Relaxed surfaces of Y2NF3 (P-4m2)

Miller indices refer to the conventional cell with roughly a = 3.9 Å, c = 5.5 Å. A slab's termination, or an adsorbate's site, needn't be the most stable one. Unless it was free, the lattice is the bulk crystal's, which may come from another functional.

A (102) slab (15 F, 5 N and 10 Y atoms), relaxed in r2SCAN with the first 12 atoms held:
30
Lattice="3.854 0 0 0 9.4851 0 0 0 25.4067" pbc="T T F"
Y 1.927 7.058 10.879
F 1.927 0.045 11.019
F 1.927 4.787 11.019
N 0 3.221 12.142
F 0 7.964 12.142
Y 0 0.95 12.281
Y 1.927 3.926 13.125
F 1.927 1.655 13.265
F 1.927 6.398 13.265
N 0 0.089 14.388
F 0 4.832 14.388
Y 0 7.303 14.527
F 1.927 6.693 6.862
N 0 0.142 7.617
Y 0 7.417 7.787
Y 1.927 0.848 8.457
F 1.927 3.229 8.901
F 1.927 8.143 8.956
N 0 6.304 9.832
F 0 1.611 9.95
Y 0 4.022 10.038
Y 1.927 0.743 15.449
F 1.927 3.33 15.423
F 1.927 7.837 15.45
Y 0 4.169 16.554
F 0 1.954 16.668
N 0 6.384 16.748
F 1.927 9.195 17.526
Y 1.927 7.033 17.589
F 1.927 4.502 17.763

A (100) slab (24 F, 8 N and 16 Y atoms), relaxed in r2SCAN with the first 18 atoms held:
48
Lattice="3.854 0 0 0 11.0549 0 0 0 30.7161" pbc="T T F"
F 1.927 0 13.431
F 1.927 2.764 13.431
Y 0 4.317 13.431
F 1.927 5.527 13.431
F 1.927 8.291 13.431
Y 0 9.845 13.431
N 0 0 15.358
Y 1.927 1.21 15.358
F 0 2.764 15.358
N 0 5.527 15.358
Y 1.927 6.738 15.358
F 0 8.291 15.358
F 1.927 0 17.285
F 1.927 2.764 17.285
Y 0 4.317 17.285
F 1.927 5.527 17.285
F 1.927 8.291 17.285
Y 0 9.845 17.285
Y 1.927 1.154 7.705
F 0 3.05 7.745
N 0 0.088 7.764
F 1.927 5.313 9.293
F 1.927 0.018 9.641
Y 0 9.881 9.596
F 1.927 2.682 9.694
Y 0 4.144 9.731
F 1.927 8.416 9.673
Y 1.927 6.747 11.341
N 0 5.509 11.433
N 0 0.004 11.539
Y 1.927 1.172 11.536
F 0 2.771 11.53
F 0 8.249 11.552
F 0 2.722 19.164
N 0 5.531 19.178
Y 1.927 6.699 19.181
F 0 8.299 19.186
N 0 11.037 19.283
Y 1.927 1.219 19.375
F 1.927 2.889 21.043
F 1.927 8.209 21.022
Y 0 9.671 20.985
Y 0 4.353 21.12
F 1.927 5.545 21.076
F 1.927 10.841 21.423
N 0 5.616 22.952
Y 1.927 6.681 23.012
F 0 8.578 22.971

A (101) slab (15 F, 5 N and 10 Y atoms), relaxed in r2SCAN with the first 10 atoms held:
30
Lattice="3.854 0 0 0 6.7384 0 0 0 29.5264" pbc="T T F"
F 0 0.063 12.392
F 1.927 3.432 12.392
N 0 2.33 13.973
F 1.927 5.699 13.973
Y 1.927 3.322 14.665
Y 0 0.235 14.861
F 1.927 1.228 15.554
F 0 4.597 15.554
N 0 0.125 17.134
F 1.927 3.495 17.134
N 0 6.675 7.524
F 1.927 3.438 7.775
Y 1.927 0.941 8.016
Y 0 4.651 8.499
F 0 2.156 9.244
F 1.927 5.755 9.232
N 0 4.535 10.772
F 1.927 1.195 10.923
Y 1.927 5.553 11.437
Y 0 2.438 11.566
Y 1.927 1.107 17.769
Y 0 4.811 17.91
F 0 2.427 18.715
F 1.927 5.72 18.728
F 1.927 1.263 20.156
N 0 4.67 20.365
Y 0 2.572 20.951
Y 1.927 5.643 21.025
F 0 0.399 21.842
F 1.927 3.232 21.97

A (201) slab (18 F, 6 N and 12 Y atoms), relaxed in r2SCAN with the first 14 atoms held:
36
Lattice="3.854 0 0 0 11.7074 0 0 0 26.2176" pbc="T T F"
F 1.927 0.707 11.289
F 0 6.56 11.289
Y 0 2.174 11.801
F 1.927 3.316 12.199
N 0 9.17 12.199
Y 1.927 10.313 12.597
F 0 0.072 13.109
F 1.927 5.926 13.109
Y 0 7.393 13.62
N 0 2.682 14.019
F 1.927 8.536 14.019
Y 1.927 3.825 14.417
F 0 5.292 14.928
F 1.927 11.145 14.928
F 1.927 1.95 7.766
F 1.927 4.489 8.234
Y 0 3.19 8.391
N 0 10.341 8.516
Y 1.927 11.389 8.754
F 0 1.321 9.506
F 1.927 7.269 9.594
Y 0 8.696 9.987
N 0 3.995 10.312
F 1.927 9.857 10.4
Y 1.927 5.207 10.641
Y 0 0.944 15.6
N 0 7.919 15.847
F 1.927 2.08 15.85
Y 1.927 9.091 16.239
F 1.927 4.726 16.649
F 0 10.5 16.713
Y 0 6.119 17.053
N 0 1.76 17.683
F 1.927 7.152 17.828
Y 1.927 2.726 18.052
F 0 4.563 18.666
